Relaxed structures: I4/m Hf5Te4(100) on Pm-3m LaPb3(100)

3 cells of Hf5Te4(100) on 5 of LaPb3(100), with [001] along [012]; the film is strained by +3.2% and −2.8% in the plane and −0.6% along its normal. The learned potential PET-MAD placed the film on the substrate, for up to three pairs of terminations. DFT then relaxed up to 6 Å on each side of the interface, with the rest of the substrate held and the rest of the film rigid, and the same atoms of each slab alone.

The interface (45 Hf, 15 La, 45 Pb and 36 Te atoms), relaxed in r2SCAN+rVV10:
141
Lattice="4.921 9.842 0 -9.842 4.921 0 0 0 44.8" pbc="T T F"
Pb -4.918 2.462 6.826
Pb 0.003 2.462 6.826
Pb -7.389 4.913 6.818
Pb -2.469 4.913 6.818
Pb 2.453 4.913 6.818
Pb -4.918 7.383 6.826
Pb 0.003 7.383 6.826
Pb -2.468 9.835 6.818
Pb 2.453 9.835 6.818
Pb -4.918 12.303 6.826
Pb -2.462 2.455 9.085
Pb -7.383 7.376 9.085
Pb -2.462 7.376 9.085
Pb 2.459 7.376 9.085
Pb -2.462 12.297 9.085
La -4.928 4.917 9.585
La -0.007 4.917 9.585
La -4.928 9.838 9.585
La -0.007 9.838 9.585
La 4.914 9.838 9.585
Pb -4.921 2.46 11.917
Pb 0 2.461 11.917
Pb -7.382 4.921 11.917
Pb -2.461 4.921 11.917
Pb 2.461 4.921 11.917
Pb -4.921 7.381 11.917
Pb 0 7.382 11.917
Pb -2.461 9.842 11.917
Pb 2.461 9.842 11.917
Pb -4.921 12.303 11.917
La 0 0 14.378
Pb -2.461 2.461 14.378
La -4.921 4.921 14.378
La 0 4.921 14.378
Pb -7.382 7.382 14.378
Pb -2.461 7.381 14.378
Pb 2.461 7.382 14.378
La -4.921 9.842 14.378
La 0 9.842 14.378
Pb -2.461 12.303 14.378
Pb -4.853 12.375 16.742
Pb -0.082 2.5 16.775
Pb 2.322 4.933 16.781
Pb -7.2 4.815 16.876
Pb -4.535 7.265 16.925
Pb -2.396 9.834 16.918
Pb 2.287 9.83 16.904
Pb -0.26 7.322 16.953
Pb -4.854 2.427 17.074
Pb -2.447 4.798 17.091
La 0.007 0.071 18.948
Pb -6.995 7.236 18.904
La -5.049 10.022 18.946
Pb 2.111 7.414 19.087
La 0.059 4.506 19.467
La -0.248 9.809 19.518
La -4.727 4.723 19.675
Pb -2.454 12.298 19.768
Pb -2.414 2.32 20.627
Pb -3.088 7.733 20.612
Te -8.733 6.654 21.436
Te -7.048 9.868 21.402
Te -5.508 13.028 21.436
Hf -5.95 7.312 22.111
Hf -7.765 4.069 22.248
Hf -4.298 10.539 22.254
Hf -1.156 0.66 22.875
Hf 0.698 3.999 23.089
Hf 2.272 7.145 23.12
Te -5.398 4.937 23.604
Te -2.098 11.521 23.735
Te -3.726 8.174 23.777
Hf -8.201 6.307 24.335
Hf -6.478 9.568 24.334
Hf -4.908 12.9 24.343
Te -1.219 2.788 24.837
Te 2.038 9.407 24.843
Te 0.341 6.135 24.9
Hf -7.151 3.776 25.742
Hf -5.505 7.005 25.756
Hf -3.855 10.308 25.772
Hf 1.128 3.702 26.339
Hf 2.757 7 26.34
Hf -0.519 0.418 26.368
Te -4.646 2.492 26.568
Te -3.008 5.759 26.573
Te -1.366 9.056 26.577
Te -7.745 6.099 27.404
Te -6.105 9.38 27.404
Te -4.465 12.661 27.404
Hf -2.048 3.244 27.576
Hf -0.407 6.524 27.576
Hf 1.233 9.805 27.576
Hf -5.2 4.809 28.184
Hf -3.56 8.089 28.184
Hf -1.919 11.37 28.184
Te -1.389 0.861 29.075
Te 0.252 4.141 29.075
Te 1.892 7.422 29.075
Hf -4.141 2.236 29.629
Hf -2.5 5.517 29.629
Hf -0.86 8.798 29.629
Te -6.894 3.607 30.181
Te -5.254 6.887 30.181
Te -3.614 10.168 30.181
Hf -1.44 2.939 31.073
Hf 0.201 6.22 31.073
Hf 1.841 9.5 31.073
Hf -4.596 4.509 31.676
Hf -2.956 7.79 31.676
Hf -1.316 11.07 31.676
Te -8.741 6.575 31.853
Te -7.101 9.855 31.853
Te -5.461 13.136 31.853
Te -3.647 1.988 32.683
Te -2.006 5.269 32.683
Te -0.366 8.55 32.683
Hf -7.743 4.028 32.884
Hf -6.103 7.308 32.884
Hf -4.463 10.589 32.884
Hf -1.138 0.726 33.482
Hf 0.503 4.007 33.482
Hf 2.143 7.288 33.482
Te -5.415 4.913 34.427
Te -3.775 8.193 34.427
Te -2.134 11.474 34.427
Hf -8.259 6.336 34.857
Hf -6.619 9.617 34.857
Hf -4.978 12.897 34.857
Te -1.152 2.784 35.559
Te 0.488 6.065 35.559
Te 2.129 9.346 35.559
Hf -7.419 3.865 36.189
Hf -5.779 7.146 36.189
Hf -4.139 10.426 36.189
Hf -0.334 0.323 36.786
Hf 1.306 3.603 36.786
Hf 2.947 6.884 36.786
Te -7.725 6.07 38.039
Te -6.084 9.35 38.039
Te -4.444 12.631 38.039

The strained slab of I4/m Hf5Te4(100) alone (45 Hf and 36 Te atoms), relaxed in r2SCAN+rVV10:
81
Lattice="4.921 9.842 0 -9.842 4.921 0 0 0 30.24" pbc="T T F"
Te -8.738 6.627 6.721
Te -7.099 9.907 6.722
Te -5.463 13.191 6.724
Hf -7.913 4.162 7.956
Hf -6.27 7.442 7.955
Hf -4.632 10.727 7.957
Hf -0.851 0.637 8.569
Hf 0.787 3.913 8.569
Hf 2.427 7.192 8.569
Te -5.452 4.982 9.192
Te -3.812 8.265 9.192
Te -2.171 11.545 9.193
Hf -8.211 6.364 9.88
Hf -6.572 9.644 9.88
Hf -4.932 12.926 9.881
Te -1.218 2.867 10.325
Te 0.421 6.147 10.324
Te 2.063 9.428 10.323
Hf -7.124 3.769 11.265
Hf -5.483 7.05 11.264
Hf -3.843 10.33 11.265
Hf -0.508 0.463 11.84
Hf 1.132 3.743 11.841
Hf 2.772 7.024 11.84
Te -4.625 2.512 12.061
Te -2.984 5.793 12.061
Te -1.344 9.074 12.061
Te -7.719 6.122 12.897
Te -6.078 9.402 12.897
Te -4.438 12.683 12.897
Hf -2.021 3.266 13.069
Hf -0.381 6.547 13.069
Hf 1.259 9.827 13.069
Hf -5.173 4.831 13.677
Hf -3.533 8.112 13.677
Hf -1.893 11.392 13.677
Te -1.362 0.883 14.568
Te 0.278 4.164 14.568
Te 1.919 7.445 14.568
Hf -4.114 2.259 15.122
Hf -2.474 5.539 15.122
Hf -0.833 8.82 15.122
Te -6.868 3.629 15.674
Te -5.227 6.91 15.674
Te -3.587 10.19 15.674
Hf -1.413 2.961 16.567
Hf 0.227 6.242 16.567
Hf 1.868 9.523 16.567
Hf -4.57 4.531 17.17
Hf -2.929 7.812 17.17
Hf -1.289 11.093 17.17
Te -8.715 6.597 17.346
Te -7.074 9.878 17.346
Te -5.434 13.158 17.346
Te -3.62 2.011 18.176
Te -1.98 5.291 18.176
Te -0.339 8.572 18.176
Hf -7.717 4.05 18.377
Hf -6.076 7.331 18.377
Hf -4.436 10.611 18.377
Hf -1.111 0.749 18.975
Hf 0.529 4.029 18.975
Hf 2.17 7.31 18.975
Te -5.388 4.935 19.92
Te -3.748 8.216 19.92
Te -2.108 11.496 19.92
Hf -8.232 6.358 20.35
Hf -6.592 9.639 20.35
Hf -4.952 12.92 20.35
Te -1.125 2.807 21.052
Te 0.515 6.087 21.052
Te 2.155 9.368 21.052
Hf -7.393 3.888 21.682
Hf -5.752 7.168 21.682
Hf -4.112 10.449 21.682
Hf -0.307 0.345 22.28
Hf 1.333 3.626 22.28
Hf 2.974 6.907 22.28
Te -7.698 6.092 23.532
Te -6.058 9.373 23.532
Te -4.417 12.653 23.532
